Relaxed surfaces of Tc3Si (C2/m)

Miller indices refer to the conventional cell with roughly a = 9.5 Å, b = 3.0 Å, c = 8.5 Å, beta = 116.6°. A slab's termination, or an adsorbate's site, needn't be the most stable one. Unless it was free, the lattice is the bulk crystal's, which may come from another functional.

A (31-2) slab (10 Si and 30 Tc atoms), relaxed in r2SCAN:
40
Lattice="6.5115 0 0 0.2683 7.8403 0 0 0 23.0771" pbc="T T F"
Si 2.222 0.662 7.247
Si 3.243 5.331 7.205
Tc 5.594 4.485 7.321
Tc 4.76 7.357 7.298
Tc 4.004 2.431 7.434
Tc 1.541 3.477 7.44
Tc 0.87 6.429 7.401
Tc 6.376 1.43 7.503
Si 1.247 5.003 9.349
Si 0.35 0.002 9.414
Tc 1.989 1.871 9.449
Tc 3.538 4.05 9.386
Tc 5.396 5.974 9.399
Tc 2.96 6.88 9.386
Tc 4.532 0.912 9.526
Tc 6.077 3.136 9.464
Tc 1.586 3.612 11.425
Tc 0.063 1.374 11.493
Si 5.797 4.537 11.514
Tc 0.991 6.389 11.471
Tc 4.139 2.681 11.584
Tc 3.48 5.507 11.606
Si 5.186 7.359 11.563
Tc 2.617 0.444 11.652
Tc 4.638 0.92 13.613
Tc 2.214 2.184 13.628
Tc 6.182 3.144 13.551
Tc 0.665 0.006 13.691
Si 3.852 4.054 13.663
Tc 1.511 5.016 13.691
Tc 5.586 5.921 13.678
Si 3.224 6.893 13.728
Tc 2.662 0.579 15.637
Tc 0.199 1.624 15.643
Tc 4.338 2.625 15.574
Tc 3.601 5.467 15.676
Si 1.981 3.393 15.83
Tc 6.223 4.539 15.779
Tc 5.389 7.41 15.756
Si 1.228 6.565 15.872

A (31-2) slab with N added as an adsorbate (1 N, 10 Si and 30 Tc atoms), relaxed in r2SCAN with the first 24 atoms held:
41
Lattice="6.5115 0 0 0.2683 7.8403 0 0 0 23.0771" pbc="T T F"
Si 2.222 0.662 5.997
Si 3.243 5.331 5.955
Tc 4.76 7.357 6.048
Tc 5.594 4.485 6.071
Tc 4.004 2.431 6.184
Tc 1.541 3.477 6.19
Tc 0.87 6.429 6.151
Tc 6.376 1.43 6.253
Tc 3.538 4.05 8.136
Si 1.247 5.003 8.099
Tc 5.396 5.974 8.149
Tc 2.96 6.88 8.136
Si 0.35 0.002 8.164
Tc 1.989 1.871 8.199
Tc 6.077 3.136 8.214
Tc 4.532 0.912 8.276
Tc 0.063 1.374 10.243
Tc 1.586 3.612 10.175
Tc 0.991 6.389 10.221
Tc 4.139 2.681 10.334
Si 5.797 4.537 10.264
Si 5.186 7.359 10.313
Tc 2.617 0.444 10.402
Tc 3.48 5.507 10.356
Tc 6.158 3.128 12.301
Si 3.828 4.076 12.339
Tc 4.621 0.907 12.381
Tc 2.203 2.182 12.415
Tc 1.507 5.001 12.43
Tc 5.591 5.909 12.392
Si 3.218 6.898 12.479
Tc 0.933 7.835 12.493
Tc 4.281 2.731 14.337
Tc 2.767 0.547 14.418
Tc 0.129 1.608 14.437
Tc 3.638 5.429 14.405
Tc 6.199 4.509 14.493
Si 1.902 3.372 14.573
Si 1.34 6.531 14.603
Tc 5.482 7.229 14.585
N 4.718 1.103 15.332

A (31-2) slab with N added as an adsorbate (1 N, 10 Si and 30 Tc atoms), relaxed in r2SCAN with the first 24 atoms held:
41
Lattice="6.5115 0 0 0.2683 7.8403 0 0 0 23.0771" pbc="T T F"
Si 2.222 0.662 5.997
Si 3.243 5.331 5.955
Tc 4.76 7.357 6.048
Tc 5.594 4.485 6.071
Tc 4.004 2.431 6.184
Tc 1.541 3.477 6.19
Tc 0.87 6.429 6.151
Tc 6.376 1.43 6.253
Tc 3.538 4.05 8.136
Si 1.247 5.003 8.099
Tc 5.396 5.974 8.149
Tc 2.96 6.88 8.136
Si 0.35 0.002 8.164
Tc 1.989 1.871 8.199
Tc 6.077 3.136 8.214
Tc 4.532 0.912 8.276
Tc 0.063 1.374 10.243
Tc 1.586 3.612 10.175
Tc 0.991 6.389 10.221
Tc 4.139 2.681 10.334
Si 5.797 4.537 10.264
Si 5.186 7.359 10.313
Tc 2.617 0.444 10.402
Tc 3.48 5.507 10.356
Tc 4.638 0.916 12.35
Tc 6.187 3.15 12.291
Si 3.847 4.032 12.338
Tc 2.208 2.166 12.382
Tc 5.568 5.906 12.421
Tc 1.516 5.021 12.462
Si 3.253 6.883 12.532
Tc 0.953 7.822 12.464
Tc 4.336 2.619 14.285
Tc 2.704 0.666 14.379
Tc 0.157 1.668 14.375
Tc 3.644 5.278 14.464
Si 1.438 6.543 14.547
Tc 5.573 7.395 14.541
Tc 6.29 4.646 14.626
Si 1.966 3.324 14.656
N 5.085 5.879 15.583

A (31-2) slab with N added as an adsorbate (1 N, 10 Si and 30 Tc atoms), relaxed in r2SCAN with the first 24 atoms held:
41
Lattice="6.5115 0 0 0.2683 7.8403 0 0 0 23.0771" pbc="T T F"
Si 2.222 0.662 5.997
Si 3.243 5.331 5.955
Tc 4.76 7.357 6.048
Tc 5.594 4.485 6.071
Tc 4.004 2.431 6.184
Tc 1.541 3.477 6.19
Tc 0.87 6.429 6.151
Tc 6.376 1.43 6.253
Tc 3.538 4.05 8.136
Si 1.247 5.003 8.099
Tc 5.396 5.974 8.149
Tc 2.96 6.88 8.136
Si 0.35 0.002 8.164
Tc 1.989 1.871 8.199
Tc 6.077 3.136 8.214
Tc 4.532 0.912 8.276
Tc 0.063 1.374 10.243
Tc 1.586 3.612 10.175
Tc 0.991 6.389 10.221
Tc 4.139 2.681 10.334
Si 5.797 4.537 10.264
Si 5.186 7.359 10.313
Tc 2.617 0.444 10.402
Tc 3.48 5.507 10.356
Tc 4.637 0.902 12.338
Tc 6.165 3.149 12.345
Tc 2.195 2.171 12.37
Si 3.818 4.028 12.405
Tc 5.566 5.903 12.42
Tc 0.926 7.819 12.445
Tc 1.526 5.044 12.462
Si 3.227 6.904 12.451
Tc 2.673 0.551 14.37
Tc 0.13 1.514 14.369
Tc 4.189 2.626 14.386
Si 1.797 3.327 14.506
Tc 3.563 5.378 14.525
Tc 5.354 7.385 14.475
Tc 6.213 4.618 14.619
Si 1.233 6.585 14.685
N 4.614 4.11 15.56

A (31-2) slab with O added as an adsorbate (1 O, 10 Si and 30 Tc atoms), relaxed in r2SCAN with the first 24 atoms held:
41
Lattice="6.5115 0 0 0.2683 7.8403 0 0 0 23.0771" pbc="T T F"
Si 2.222 0.662 5.997
Si 3.243 5.331 5.955
Tc 4.76 7.357 6.048
Tc 5.594 4.485 6.071
Tc 4.004 2.431 6.184
Tc 1.541 3.477 6.19
Tc 0.87 6.429 6.151
Tc 6.376 1.43 6.253
Tc 3.538 4.05 8.136
Si 1.247 5.003 8.099
Tc 5.396 5.974 8.149
Tc 2.96 6.88 8.136
Si 0.35 0.002 8.164
Tc 1.989 1.871 8.199
Tc 6.077 3.136 8.214
Tc 4.532 0.912 8.276
Tc 0.063 1.374 10.243
Tc 1.586 3.612 10.175
Tc 0.991 6.389 10.221
Tc 4.139 2.681 10.334
Si 5.797 4.537 10.264
Si 5.186 7.359 10.313
Tc 2.617 0.444 10.402
Tc 3.48 5.507 10.356
Tc 6.161 3.139 12.308
Tc 0.648 0.023 12.412
Tc 4.595 0.916 12.396
Tc 2.196 2.183 12.365
Si 3.843 4.047 12.416
Tc 1.511 5.004 12.439
Tc 5.567 5.924 12.459
Si 3.197 6.881 12.45
Tc 4.301 2.654 14.332
Tc 2.565 0.461 14.426
Tc 0.239 1.602 14.406
Si 1.995 3.445 14.54
Tc 6.201 4.42 14.541
Tc 3.514 5.559 14.492
Si 1.083 6.491 14.505
Tc 5.376 7.516 14.569
O 3.906 7.133 15.772

A (31-2) slab with O added as an adsorbate (1 O, 10 Si and 30 Tc atoms), relaxed in r2SCAN with the first 24 atoms held:
41
Lattice="6.5115 0 0 0.2683 7.8403 0 0 0 23.0771" pbc="T T F"
Si 2.222 0.662 5.997
Si 3.243 5.331 5.955
Tc 4.76 7.357 6.048
Tc 5.594 4.485 6.071
Tc 4.004 2.431 6.184
Tc 1.541 3.477 6.19
Tc 0.87 6.429 6.151
Tc 6.376 1.43 6.253
Tc 3.538 4.05 8.136
Si 1.247 5.003 8.099
Tc 5.396 5.974 8.149
Tc 2.96 6.88 8.136
Si 0.35 0.002 8.164
Tc 1.989 1.871 8.199
Tc 6.077 3.136 8.214
Tc 4.532 0.912 8.276
Tc 0.063 1.374 10.243
Tc 1.586 3.612 10.175
Tc 0.991 6.389 10.221
Tc 4.139 2.681 10.334
Si 5.797 4.537 10.264
Si 5.186 7.359 10.313
Tc 2.617 0.444 10.402
Tc 3.48 5.507 10.356
Tc 6.177 3.14 12.283
Tc 4.634 0.908 12.367
Tc 2.212 2.171 12.381
Si 3.84 4.042 12.39
Tc 1.505 5.015 12.443
Tc 5.574 5.916 12.418
Si 3.237 6.889 12.499
Tc 0.937 7.835 12.463
Tc 4.344 2.583 14.311
Tc 2.691 0.645 14.379
Tc 0.224 1.69 14.374
Tc 3.653 5.428 14.414
Si 2.013 3.466 14.548
Si 1.427 6.509 14.539
Tc 6.27 4.599 14.597
Tc 5.614 7.405 14.557
O 5.127 5.834 15.704
